Relaxed point defects in BCuS2 (P21)

Each is one defect in a periodic cell, named by the atoms that it adds and removes. Nearby atoms may have rearranged, and its site needn't be the most stable one. Unless it was free, the lattice is the bulk crystal's, which may come from another functional.

One B vacancy (B31Cu32S64, charge -2, atomic moments summing to 0.8 μB), loosely relaxed in r2SCAN:
127
Lattice="4.062 0 -11.4715 6.9773 -11.278 0.0003 -6.9773 -11.278 -0.0003" pbc="T T T"
S 4.655 -20.555 -11.178
S 4.706 -3.7 -11.158
B 4.923 -16.886 -11.094
S 4.74 -14.922 -11.144
B 4.949 -11.28 -11.089
Cu 1.411 -11.243 -11.085
Cu 8.53 -11.228 -11.074
S 4.739 -9.31 -11.146
B 4.935 -5.624 -11.09
Cu 1.433 -16.829 -11.047
Cu 1.436 -5.626 -11.049
S 1.591 -14.625 -10.864
S 1.587 -9.014 -10.857
S 8.6 -8.984 -10.86
S 8.547 -14.701 -10.846
S 5.099 -17.447 -9.177
S 5.112 -11.808 -9.17
S 5.107 -6.183 -9.17
Cu 4.945 -19.685 -9.149
Cu -2.054 -14.009 -9.075
Cu 4.919 -14.024 -9.056
Cu 4.922 -8.399 -9.06
B 1.465 -19.749 -8.994
S 1.275 -17.778 -9.02
B 1.447 -14.086 -8.983
S 1.267 -12.143 -9.002
S 8.28 -12.134 -9.02
S -1.81 -11.823 -9.005
B 1.436 -8.478 -8.963
S 1.266 -6.513 -9.007
B 1.453 -2.828 -8.989
S -0.153 -14.969 -8.351
S 6.824 -14.961 -8.335
S -0.151 -9.336 -8.324
S 6.836 -9.33 -8.345
B -0.218 -16.922 -8.222
B 6.771 -11.29 -8.23
B -0.236 -5.648 -8.224
Cu 3.175 -16.878 -8.14
B -0.256 -11.341 -8.131
Cu 3.166 -11.252 -8.141
Cu -3.75 -11.234 -8.093
Cu 3.172 -5.606 -8.141
S 3.041 -20.275 -7.984
S 3.023 -14.647 -7.976
S 3.026 -9.015 -7.97
S 3.025 -3.376 -7.982
S -0.404 -17.458 -6.322
Cu -0.601 -14.055 -6.275
Cu 6.374 -14.049 -6.275
S 6.569 -11.816 -6.327
Cu -0.594 -8.418 -6.282
Cu 6.381 -8.415 -6.28
S -0.411 -6.18 -6.321
S -0.343 -11.824 -6.236
B 2.824 -19.75 -6.122
S 2.78 -17.783 -6.104
B 2.821 -14.108 -6.113
S -4.216 -12.152 -6.1
S 2.793 -12.147 -6.09
B 2.825 -8.475 -6.104
S 2.778 -6.51 -6.103
B 2.816 -2.833 -6.116
S 1.293 -20.605 -5.377
B 1.247 -16.93 -5.372
S 1.288 -14.967 -5.375
B 8.209 -11.3 -5.359
S 1.299 -9.326 -5.358
B 1.241 -5.652 -5.374
S 1.287 -3.69 -5.371
B 1.272 -11.292 -5.316
Cu -2.297 -11.227 -5.257
Cu 4.668 -16.869 -5.192
S -2.506 -14.646 -5.172
S 4.465 -14.636 -5.164
Cu 4.674 -11.233 -5.188
S -2.503 -8.994 -5.167
S 4.475 -8.997 -5.16
Cu 4.669 -5.597 -5.194
S 1.039 -17.473 -3.513
S 1.07 -11.824 -3.46
S 1.041 -6.193 -3.509
S 1.038 -0.537 -3.503
Cu 0.895 -19.713 -3.334
B -2.682 -14.097 -3.276
Cu 0.891 -14.058 -3.334
B 4.29 -14.109 -3.265
B -2.704 -8.471 -3.258
B 4.313 -8.477 -3.256
Cu 0.898 -8.427 -3.323
Cu 0.863 -2.762 -3.337
S -2.722 -12.145 -3.224
S 4.238 -12.145 -3.123
S -2.774 -6.514 -3.131
S 4.215 -6.509 -3.13
B 2.601 -16.921 -2.492
Cu -0.847 -16.829 -2.455
S 2.786 -14.958 -2.456
B -4.308 -11.325 -2.49
B 2.641 -11.285 -2.472
S -4.171 -9.329 -2.46
B 2.612 -5.636 -2.505
S 2.79 -3.679 -2.472
Cu -0.859 -11.22 -2.4
S 2.806 -9.323 -2.45
Cu -0.859 -5.604 -2.422
S -1.043 -14.62 -2.311
S -1.043 -8.998 -2.305
S 5.933 -8.986 -2.303
S -1.07 -3.398 -2.331
Cu 6.148 -11.238 -2.247
S -4.491 -11.828 -0.718
S 2.424 -17.468 -0.625
S 2.473 -11.813 -0.589
S 2.443 -6.189 -0.624
Cu -4.437 -14.006 -0.454
S -0.716 -17.678 -0.353
B -0.897 -14.083 -0.387
Cu 2.599 -14.024 -0.417
B -0.906 -8.47 -0.381
Cu -4.461 -8.425 -0.407
Cu 2.604 -8.399 -0.406
B -0.982 -2.797 -0.43
B -0.825 -19.62 -0.349
S 6.308 -12.272 -0.268
S -0.69 -12.121 -0.321
S -0.696 -6.502 -0.328

One interstitial S atom (B32Cu32S65, charge -2), loosely relaxed in r2SCAN:
129
Lattice="4.062 0 -11.4715 6.9773 -11.278 0.0003 -6.9773 -11.278 -0.0003" pbc="T T T"
S 4.757 -20.508 -11.221
S 4.803 -14.927 -11.197
B -2.083 -11.193 -11.171
S 4.726 -3.661 -11.156
Cu 1.48 -16.899 -11.094
B 4.967 -16.902 -11.111
B 4.937 -11.25 -11.074
S 4.754 -9.292 -11.147
Cu 1.467 -5.555 -11.089
B 4.937 -5.643 -11.058
S 1.764 -14.666 -10.971
Cu 8.475 -11.255 -11.041
S 8.557 -14.627 -10.865
Cu 1.462 -11.243 -10.882
S 8.636 -9.051 -10.889
S 1.63 -8.989 -10.844
S -1.988 -11.664 -9.358
Cu 4.314 -2.515 -9.349
S 5.125 -17.463 -9.216
S 5.033 -11.777 -9.157
S 5.115 -6.206 -9.169
Cu 4.988 -19.68 -9.081
Cu 4.894 -13.98 -9.145
B 1.539 -19.84 -8.987
S 1.354 -17.945 -9.048
B 1.602 -14.282 -9.046
B 8.291 -14.115 -8.954
S 8.164 -12.165 -9.018
Cu 4.925 -8.416 -9.042
B 1.411 -8.339 -8.956
S 1.302 -6.407 -9.032
S 0.082 -15.341 -8.907
S 1.159 -12.383 -8.923
S 6.856 -9.349 -8.358
S -0.071 -9.249 -8.376
B -0.108 -17.04 -8.286
S 6.708 -14.952 -8.341
Cu 3.213 -16.944 -8.159
Cu -3.873 -11.317 -8.207
B 6.705 -11.283 -8.21
Cu 3.015 -11.222 -8.171
B -0.232 -5.624 -8.235
Cu 3.214 -5.589 -8.134
S 3.1 -20.351 -7.978
S 3.132 -14.705 -7.979
S 3.024 -8.966 -7.97
B -0.427 -12.263 -7.902
S 2.806 -3.416 -7.944
S -1.443 -13.647 -7.507
S -0.368 -17.43 -6.345
Cu 6.375 -14.021 -6.273
S 6.57 -11.799 -6.307
Cu -0.553 -8.411 -6.341
Cu 6.415 -8.387 -6.289
S -0.395 -6.166 -6.326
B 2.87 -19.77 -6.13
S 2.815 -17.804 -6.119
B 2.868 -14.094 -6.139
S -4.169 -12.132 -6.111
S 2.819 -12.118 -6.105
B 2.865 -8.417 -6.105
S 2.798 -6.46 -6.096
B 2.767 -2.805 -6.069
S -0.301 -11.65 -6.041
S 1.317 -14.974 -5.497
Cu -0.585 -13.873 -5.482
S 1.324 -20.604 -5.397
B 1.278 -16.929 -5.413
B 8.25 -11.282 -5.382
B 1.241 -5.626 -5.369
B 1.349 -11.187 -5.276
S 1.361 -9.24 -5.339
S 1.239 -3.657 -5.327
Cu 4.685 -16.852 -5.209
S 4.491 -14.618 -5.16
Cu 4.685 -11.19 -5.179
S -2.459 -8.99 -5.167
S 4.509 -8.954 -5.16
Cu 4.702 -5.589 -5.19
Cu -2.325 -11.244 -5.082
S -2.626 -14.677 -4.967
S 1.06 -17.45 -3.542
S 1.036 -6.164 -3.496
S 1.06 -0.534 -3.517
Cu 0.92 -19.682 -3.376
Cu 0.889 -14.022 -3.432
S 1.111 -11.77 -3.436
B 4.287 -14.088 -3.275
B -2.667 -8.46 -3.283
Cu 0.927 -8.385 -3.308
B 4.31 -8.441 -3.263
Cu 0.867 -2.759 -3.304
B -2.78 -14.121 -3.156
S -2.778 -12.155 -3.056
S 4.209 -12.132 -3.13
S -2.752 -6.495 -3.149
S 4.202 -6.487 -3.11
B 2.617 -16.906 -2.527
Cu -0.835 -16.83 -2.473
S 2.766 -14.94 -2.515
B -4.359 -11.265 -2.472
Cu 6.131 -11.176 -2.516
S -4.167 -9.302 -2.476
B 2.589 -5.627 -2.462
B 2.641 -11.254 -2.439
Cu -0.839 -11.19 -2.409
S 2.829 -9.297 -2.433
Cu -0.859 -5.555 -2.414
S -1.027 -14.61 -2.336
S -1.019 -8.972 -2.315
S 5.958 -8.961 -2.345
S 2.724 -3.673 -2.34
S -1.069 -3.349 -2.31
S 2.47 -17.444 -0.651
S -4.543 -11.773 -0.609
S 2.461 -11.81 -0.578
S 2.442 -6.194 -0.593
B -0.807 -14.073 -0.468
Cu 2.628 -14.023 -0.474
B -0.854 -19.699 -0.436
S -0.659 -17.742 -0.383
S 6.273 -12.09 -0.447
B -0.888 -8.453 -0.391
Cu -4.328 -8.372 -0.443
Cu 2.622 -8.4 -0.39
B -0.893 -2.784 -0.374
Cu -4.342 -13.98 -0.317
S -0.688 -12.092 -0.316
S -0.682 -6.482 -0.337

One interstitial S atom (B32Cu32S65, charge -1, atomic moments summing to 0.7 μB), loosely relaxed in r2SCAN:
129
Lattice="4.062 0 -11.4715 6.9773 -11.278 0.0003 -6.9773 -11.278 -0.0003" pbc="T T T"
S 4.76 -20.54 -11.164
S 4.814 -14.924 -11.2
Cu 1.471 -16.881 -11.06
B 4.969 -16.902 -11.109
B -2.035 -11.223 -11.108
B 4.948 -11.242 -11.089
S 4.756 -9.287 -11.148
Cu 1.462 -5.555 -11.084
B 4.937 -5.639 -11.063
S 4.732 -3.652 -11.142
S 1.801 -14.644 -11.017
Cu 8.459 -11.252 -11.046
S 8.564 -14.626 -10.851
Cu 1.487 -11.218 -10.913
S 8.624 -9.047 -10.877
S 1.632 -8.975 -10.846
Cu 4.341 -2.586 -9.26
S 5.13 -17.448 -9.211
S 5.048 -11.775 -9.169
S -1.952 -11.731 -9.239
S 5.101 -6.2 -9.164
S 0.141 -15.369 -9.053
B 1.668 -14.234 -9.115
Cu 4.907 -13.977 -9.149
B 1.521 -19.84 -8.976
Cu 4.98 -19.655 -9.042
S 1.339 -17.938 -9.025
S 1.197 -12.374 -8.978
S 8.185 -12.148 -9.007
Cu 4.919 -8.414 -9.042
B 1.405 -8.336 -8.96
S 1.302 -6.403 -9.026
B 8.306 -14.098 -8.945
S -0.075 -9.255 -8.384
B -0.145 -17.056 -8.264
S 6.725 -14.941 -8.338
S 6.846 -9.343 -8.348
Cu 3.214 -16.946 -8.151
B 6.71 -11.277 -8.206
Cu 3.041 -11.2 -8.193
B -0.229 -5.615 -8.23
Cu -3.853 -11.302 -8.134
Cu 3.207 -5.577 -8.118
S 3.086 -20.341 -7.966
S 3.138 -14.709 -7.991
B -0.449 -12.358 -8.047
S 3.018 -8.955 -7.972
S 2.818 -3.397 -7.911
S -1.109 -14.014 -7.607
Cu -0.579 -8.396 -6.356
S -0.384 -17.391 -6.347
Cu 6.372 -14.013 -6.275
S 6.557 -11.791 -6.302
Cu 6.39 -8.36 -6.289
S -0.405 -6.158 -6.324
S -0.381 -11.663 -6.163
B 2.854 -19.767 -6.112
S 2.807 -17.8 -6.11
B 2.869 -14.084 -6.146
S -4.2 -12.134 -6.077
S 2.799 -12.113 -6.135
B 2.845 -8.424 -6.108
S 2.782 -6.465 -6.087
B 2.738 -2.802 -6.05
S 1.337 -14.968 -5.476
S 1.298 -20.587 -5.384
B 1.282 -16.919 -5.399
Cu -0.609 -13.808 -5.445
B 8.221 -11.264 -5.362
B 1.298 -11.207 -5.353
S 1.331 -9.257 -5.359
B 1.226 -5.629 -5.361
S 1.219 -3.659 -5.312
Cu 4.678 -16.843 -5.202
S 4.49 -14.608 -5.163
Cu 4.661 -11.186 -5.191
S -2.474 -8.986 -5.157
S 4.496 -8.951 -5.155
Cu 4.677 -5.575 -5.187
Cu -2.343 -11.24 -5.098
S -2.632 -14.655 -5.004
S 1.049 -17.441 -3.535
S 1.085 -11.775 -3.492
S 1.027 -6.172 -3.492
S 1.043 -0.524 -3.494
Cu 0.907 -19.67 -3.354
Cu 0.904 -14.022 -3.437
B 4.285 -14.08 -3.274
B -2.676 -8.456 -3.271
Cu 0.915 -8.398 -3.325
B 4.305 -8.441 -3.257
Cu 0.866 -2.747 -3.29
B -2.775 -14.107 -3.177
S -2.786 -12.146 -3.056
S 4.214 -12.123 -3.138
S -2.759 -6.491 -3.144
S 4.204 -6.485 -3.109
B 2.612 -16.904 -2.521
S 2.77 -14.936 -2.507
B -4.371 -11.257 -2.463
B 2.629 -11.249 -2.477
S -4.179 -9.299 -2.462
B 2.588 -5.631 -2.472
Cu -0.843 -16.828 -2.444
S -1.017 -14.606 -2.361
Cu -0.837 -11.184 -2.436
Cu 6.121 -11.185 -2.443
S 2.815 -9.296 -2.444
Cu -0.864 -5.551 -2.408
S 2.733 -3.674 -2.364
S -1.026 -8.97 -2.313
S 5.956 -8.969 -2.322
S -1.069 -3.34 -2.296
S 2.466 -17.45 -0.647
S -4.519 -11.784 -0.584
S 2.458 -11.805 -0.609
S 2.442 -6.187 -0.597
B -0.768 -14.055 -0.5
Cu 2.639 -14.017 -0.468
B -0.855 -19.72 -0.407
S -0.66 -17.754 -0.361
S 6.298 -12.099 -0.373
Cu -4.349 -8.379 -0.426
B -0.885 -8.447 -0.394
Cu 2.621 -8.395 -0.399
B -0.895 -2.791 -0.372
Cu -4.338 -13.992 -0.35
S -0.672 -12.082 -0.341
S -0.682 -6.475 -0.332

One interstitial Cu atom (B32Cu33S64, charge +1), relaxed in r2SCAN:
129
Lattice="4.062 0 -11.4715 6.9773 -11.278 0.0003 -6.9773 -11.278 -0.0003" pbc="T T T"
S 4.75 -20.593 -11.142
Cu 1.456 -16.865 -11.067
B 4.929 -16.919 -11.106
S 4.74 -14.957 -11.133
B -2.029 -11.283 -11.088
B 4.943 -11.29 -11.085
Cu 1.459 -11.233 -11.066
Cu 8.438 -11.233 -11.07
S 4.749 -9.323 -11.142
Cu 1.462 -5.581 -11.073
B 4.945 -5.648 -11.09
S 4.758 -3.678 -11.145
S 1.608 -14.658 -10.866
S 8.62 -14.645 -10.866
S 1.623 -9.026 -10.864
S 8.594 -9.023 -10.861
S 5.119 -17.483 -9.187
S -1.869 -11.816 -9.175
S 5.108 -11.825 -9.166
S 5.104 -6.186 -9.176
Cu 4.917 -19.699 -9.051
Cu -2.053 -14.027 -9.073
Cu 4.924 -8.403 -9.062
S 1.24 -17.806 -9.04
B 1.407 -14.094 -9.011
Cu 4.922 -14.046 -9.032
S 1.27 -12.147 -9.024
S 8.274 -12.135 -9.024
B 1.479 -8.493 -8.985
B 8.433 -8.489 -8.98
S 1.323 -6.536 -9.044
B 1.53 -2.797 -9.001
S 6.896 -14.994 -8.412
S -0.137 -9.336 -8.35
S -0.162 -14.97 -8.345
S 6.83 -9.342 -8.347
B -0.155 -5.69 -8.262
B -0.24 -16.933 -8.218
Cu 3.076 -16.92 -8.158
B -0.226 -11.292 -8.218
B 6.762 -11.298 -8.221
Cu 3.171 -11.254 -8.135
Cu -3.785 -11.237 -8.132
Cu 3.188 -5.602 -8.137
S 3.026 -20.29 -7.965
S 2.983 -14.637 -7.954
S 3.041 -9.025 -7.967
S 3.054 -3.372 -7.969
Cu 4.993 -15.845 -7.207
S -0.417 -17.461 -6.32
Cu -0.613 -14.042 -6.282
Cu 6.4 -14.03 -6.306
S -0.413 -11.814 -6.321
S 6.57 -11.812 -6.323
Cu -0.618 -8.432 -6.28
Cu 6.368 -8.416 -6.281
S -0.378 -6.206 -6.332
B 2.808 -19.774 -6.097
S 2.748 -17.807 -6.088
B 2.775 -14.087 -6.078
S -4.197 -12.148 -6.101
S 2.764 -12.142 -6.092
B 2.821 -8.481 -6.103
S 2.786 -6.513 -6.108
B 2.832 -2.828 -6.102
S 1.273 -20.616 -5.369
B 1.219 -16.931 -5.359
S 1.258 -14.963 -5.36
B 1.23 -11.284 -5.364
B 8.224 -11.298 -5.364
S 1.28 -9.325 -5.372
B 1.27 -5.649 -5.359
S 1.288 -3.692 -5.384
S -2.504 -14.641 -5.151
Cu -2.311 -11.233 -5.191
Cu 4.663 -11.238 -5.191
S 4.47 -9.005 -5.152
Cu 4.666 -5.594 -5.191
Cu 4.596 -16.904 -5.082
S 4.447 -14.622 -5.133
S -2.514 -9 -5.149
S 1.024 -17.475 -3.497
S 1.029 -11.832 -3.502
S 1.038 -6.194 -3.508
S 1.031 -0.562 -3.505
Cu 0.888 -19.707 -3.332
B -2.694 -14.113 -3.254
Cu 0.88 -14.058 -3.326
B 4.284 -8.478 -3.254
Cu 0.888 -8.425 -3.335
Cu 0.892 -2.792 -3.343
B 4.282 -14.098 -3.194
B -2.694 -8.492 -3.248
S -2.77 -12.155 -3.126
S 4.207 -12.152 -3.117
S -2.773 -6.531 -3.076
S 4.209 -6.517 -3.128
B 2.589 -16.927 -2.487
B -4.376 -11.295 -2.497
B 2.597 -11.287 -2.495
S -4.194 -9.336 -2.453
S 2.785 -9.33 -2.455
B 2.607 -5.653 -2.496
S 2.785 -3.694 -2.461
Cu -0.865 -16.855 -2.409
S 2.777 -14.966 -2.441
Cu -0.861 -11.224 -2.41
Cu 6.12 -11.214 -2.416
Cu -0.852 -5.575 -2.422
S -1.044 -14.641 -2.298
S -1.039 -9.008 -2.306
S 5.934 -9 -2.301
S -1.037 -3.361 -2.302
S 2.437 -17.473 -0.612
S -4.529 -11.84 -0.619
S 2.444 -11.839 -0.616
S 2.448 -6.203 -0.619
B -0.88 -19.748 -0.392
Cu -4.376 -14.05 -0.429
B -0.885 -14.1 -0.392
Cu 2.604 -14.051 -0.401
B -0.876 -8.471 -0.395
Cu -4.371 -8.409 -0.414
Cu 2.603 -8.416 -0.415
B -0.86 -2.821 -0.399
S -0.693 -17.775 -0.331
S -0.685 -12.139 -0.329
S 6.3 -12.133 -0.335
S -0.681 -6.498 -0.338

One interstitial B atom (B33Cu32S64, charge +3), relaxed in r2SCAN:
129
Lattice="4.062 0 -11.4715 6.9773 -11.278 0.0003 -6.9773 -11.278 -0.0003" pbc="T T T"
S 4.668 -3.678 -11.276
S 4.76 -14.945 -11.153
S 4.752 -20.609 -11.15
B 4.996 -16.91 -11.117
B -2.037 -11.298 -11.103
Cu 1.44 -11.261 -11.066
B 4.932 -11.324 -11.063
S 4.666 -9.365 -11.143
Cu 8.422 -11.211 -11.044
Cu 1.389 -5.517 -11.003
S 8.57 -14.608 -10.883
S 1.569 -9.044 -10.88
S 1.605 -14.65 -10.843
S 8.593 -9 -10.837
Cu 2.022 -16.767 -10.523
B 6.324 -6.742 -10.066
S 5.128 -17.476 -9.211
S -1.878 -11.842 -9.197
S 5.087 -11.839 -9.157
Cu 4.933 -19.688 -9.083
Cu 4.913 -14.055 -9.058
Cu 4.998 -8.346 -9.127
Cu 4.931 -2.8 -9.133
S 0.955 -17.908 -9.02
B 1.438 -14.084 -8.953
B 8.42 -14.085 -8.999
S 1.265 -12.142 -9.014
S 8.242 -12.141 -9.011
B 1.457 -8.494 -8.992
S 1.254 -6.53 -9.02
B 8.445 -8.602 -8.925
S 5.092 -6.149 -8.807
S 6.828 -14.972 -8.365
S -0.181 -14.958 -8.287
S 6.83 -9.395 -8.281
S -0.145 -9.339 -8.344
B -0.229 -11.296 -8.218
B 6.732 -11.34 -8.188
Cu -3.791 -11.249 -8.152
B -0.234 -5.649 -8.232
Cu 3.338 -16.8 -8.075
Cu 3.167 -11.246 -8.135
Cu 3.026 -5.543 -8.118
S 3.047 -20.285 -7.968
S 3.006 -14.614 -7.964
S 3.048 -9.016 -7.992
S 3.028 -3.344 -8.008
B -0.293 -16.868 -7.87
Cu 6.359 -14.053 -6.299
S -0.412 -11.785 -6.317
S 6.562 -11.831 -6.3
Cu -0.595 -8.398 -6.287
S -0.43 -6.168 -6.346
S 2.718 -17.772 -6.187
Cu -0.59 -13.998 -6.25
Cu 6.407 -8.415 -6.195
B 2.826 -19.751 -6.1
S -0.397 -17.439 -6.082
B 2.813 -14.077 -6.089
S -4.187 -12.133 -6.11
S 2.779 -12.122 -6.093
B 2.823 -8.468 -6.119
S 2.782 -6.5 -6.108
B 2.826 -2.804 -6.131
B 1.214 -5.621 -5.455
S 1.311 -20.613 -5.362
B 1.244 -11.265 -5.369
B 8.225 -11.298 -5.377
S 1.292 -9.302 -5.374
S 1.278 -3.67 -5.428
B 1.278 -16.885 -5.275
Cu 4.603 -16.862 -5.277
S 1.283 -14.933 -5.349
S -2.489 -14.603 -5.178
S 4.46 -14.621 -5.173
Cu -2.313 -11.196 -5.207
Cu 4.671 -11.219 -5.182
S -2.496 -8.967 -5.166
S 4.464 -8.988 -5.148
Cu 4.58 -5.539 -5.077
S 1.116 -6.158 -3.552
S 1.143 -17.469 -3.455
S 1.038 -11.792 -3.498
S 1.051 -0.545 -3.516
Cu 0.877 -2.766 -3.394
Cu 0.924 -19.698 -3.327
B -2.649 -14.057 -3.278
B 4.276 -14.085 -3.284
Cu 0.904 -14.019 -3.321
B -2.658 -8.453 -3.275
B 4.289 -8.485 -3.264
Cu 0.942 -8.378 -3.328
S -2.673 -6.462 -3.166
S -2.745 -12.125 -3.145
S 4.205 -12.124 -3.119
B 2.802 -5.482 -3.088
S 4.289 -6.516 -3.047
S 2.812 -3.699 -2.564
B 2.692 -16.886 -2.48
S 2.803 -14.94 -2.457
B -4.355 -11.282 -2.517
B 2.593 -11.262 -2.477
Cu 6.138 -11.195 -2.464
S -4.153 -9.319 -2.465
Cu -0.766 -16.826 -2.415
Cu -0.849 -11.209 -2.411
S 2.797 -9.279 -2.392
S -1.028 -14.622 -2.31
S -1.008 -8.992 -2.34
S 5.95 -8.981 -2.315
S -1.054 -3.328 -2.344
Cu -0.728 -5.575 -2.229
S 2.491 -17.472 -0.627
S -4.533 -11.858 -0.645
S 2.443 -11.814 -0.603
Cu -4.389 -14.094 -0.453
B -0.859 -19.756 -0.399
S -0.627 -17.785 -0.351
B -0.87 -14.095 -0.401
Cu 2.585 -14.015 -0.436
S 6.267 -12.088 -0.361
B -0.947 -8.543 -0.445
Cu -4.4 -8.406 -0.446
B 0.579 -5.463 -0.37
B -0.93 -2.745 -0.449
S -0.694 -12.143 -0.335
S 2.312 -6.144 -0.332
Cu 2.546 -8.372 -0.245
S -0.855 -6.555 -0.23

One interstitial B atom (B33Cu32S64, charge +2, atomic moments summing to 0.6 μB), loosely relaxed in r2SCAN:
129
Lattice="4.062 0 -11.4715 6.9773 -11.278 0.0003 -6.9773 -11.278 -0.0003" pbc="T T T"
S 4.684 -3.701 -11.27
S 4.755 -20.601 -11.151
S 4.754 -14.946 -11.157
B 4.982 -16.91 -11.116
B -2.032 -11.291 -11.102
Cu 1.452 -11.257 -11.064
B 4.932 -11.316 -11.07
Cu 8.426 -11.215 -11.052
S 4.669 -9.367 -11.131
Cu 1.407 -5.526 -11.02
S 8.584 -14.615 -10.885
S 1.577 -9.041 -10.881
S 1.6 -14.64 -10.841
S 8.601 -9.002 -10.834
Cu 1.911 -16.779 -10.634
B 6.341 -6.731 -10.042
S 5.108 -17.462 -9.212
S -1.872 -11.837 -9.195
S 5.092 -11.838 -9.16
Cu 4.93 -19.676 -9.082
Cu 4.914 -14.053 -9.062
Cu 5.013 -8.327 -9.106
Cu 4.941 -2.8 -9.143
S 1 -17.893 -8.992
S 1.275 -12.136 -9.01
S 8.246 -12.142 -9.015
B 1.458 -8.491 -8.997
S 1.247 -6.528 -9.027
B 1.448 -2.812 -9.004
B 1.447 -14.077 -8.95
B 8.456 -8.592 -8.927
S 5.109 -6.113 -8.799
S 6.829 -14.972 -8.369
S -0.166 -14.944 -8.279
S 6.842 -9.389 -8.282
S -0.147 -9.335 -8.349
B -0.226 -11.292 -8.219
B 6.738 -11.334 -8.193
B -0.244 -5.65 -8.239
Cu 3.242 -16.824 -8.136
Cu -3.788 -11.249 -8.149
Cu 3.18 -11.234 -8.132
Cu 3.023 -5.545 -8.118
S 3.054 -20.287 -7.961
S 3.011 -14.619 -7.966
S 3.051 -9.002 -7.993
S 3.03 -3.343 -8.007
B -0.281 -16.856 -7.866
S -0.431 -6.17 -6.361
Cu 6.365 -14.051 -6.299
S -0.411 -11.783 -6.317
S 6.565 -11.828 -6.304
Cu -0.598 -8.4 -6.289
S 2.736 -17.772 -6.18
Cu -0.588 -13.997 -6.231
Cu 6.405 -8.413 -6.195
B 2.832 -19.749 -6.095
S -0.383 -17.437 -6.084
B 2.823 -14.085 -6.089
S -4.19 -12.135 -6.108
S 2.78 -12.126 -6.094
B 2.826 -8.462 -6.119
S 2.794 -6.497 -6.103
B 2.827 -2.81 -6.129
B 1.214 -5.636 -5.462
S 1.312 -20.61 -5.358
B 1.245 -11.265 -5.371
B 8.226 -11.295 -5.374
S 1.293 -9.302 -5.376
S 1.282 -3.675 -5.427
B 1.287 -16.893 -5.275
Cu 4.615 -16.862 -5.263
S 1.294 -14.94 -5.349
S -2.497 -14.607 -5.167
S 4.468 -14.623 -5.169
Cu -2.314 -11.199 -5.203
Cu 4.67 -11.212 -5.184
S -2.494 -8.969 -5.161
S 4.462 -8.982 -5.142
Cu 4.606 -5.548 -5.063
S 1.081 -6.155 -3.582
S 1.133 -17.466 -3.454
S 1.036 -11.803 -3.505
S 1.048 -0.543 -3.514
Cu 0.883 -2.769 -3.395
Cu 0.914 -19.698 -3.323
B -2.674 -14.063 -3.276
B 4.28 -14.088 -3.277
Cu 0.892 -14.031 -3.322
B -2.66 -8.45 -3.268
B 4.273 -8.466 -3.253
Cu 0.936 -8.377 -3.33
S -2.687 -6.469 -3.157
S -2.754 -12.128 -3.141
S 4.205 -12.127 -3.124
S 4.243 -6.507 -3.032
B 2.72 -5.481 -2.989
B 2.684 -16.891 -2.477
S 2.799 -14.941 -2.456
B -4.359 -11.278 -2.512
B 2.593 -11.266 -2.489
Cu 6.132 -11.192 -2.456
S -4.159 -9.315 -2.462
S 2.799 -3.687 -2.521
Cu -0.793 -16.825 -2.434
Cu -0.851 -11.214 -2.416
S 2.788 -9.295 -2.402
S -1.039 -14.624 -2.308
S -1.01 -8.999 -2.339
S 5.939 -8.978 -2.31
S -1.05 -3.324 -2.346
Cu -0.708 -5.567 -2.239
S 2.483 -17.467 -0.622
S -4.529 -11.85 -0.637
S 2.443 -11.818 -0.611
B 0.636 -5.468 -0.474
B -0.861 -19.751 -0.397
S -0.639 -17.78 -0.357
Cu -4.393 -14.083 -0.428
B -0.878 -14.096 -0.401
Cu 2.593 -14.02 -0.43
S 6.279 -12.094 -0.358
B -0.936 -8.522 -0.445
Cu -4.392 -8.398 -0.44
B -0.904 -2.758 -0.448
S -0.69 -12.145 -0.337
Cu 2.554 -8.423 -0.253
S 2.33 -6.21 -0.344
S -0.824 -6.571 -0.218
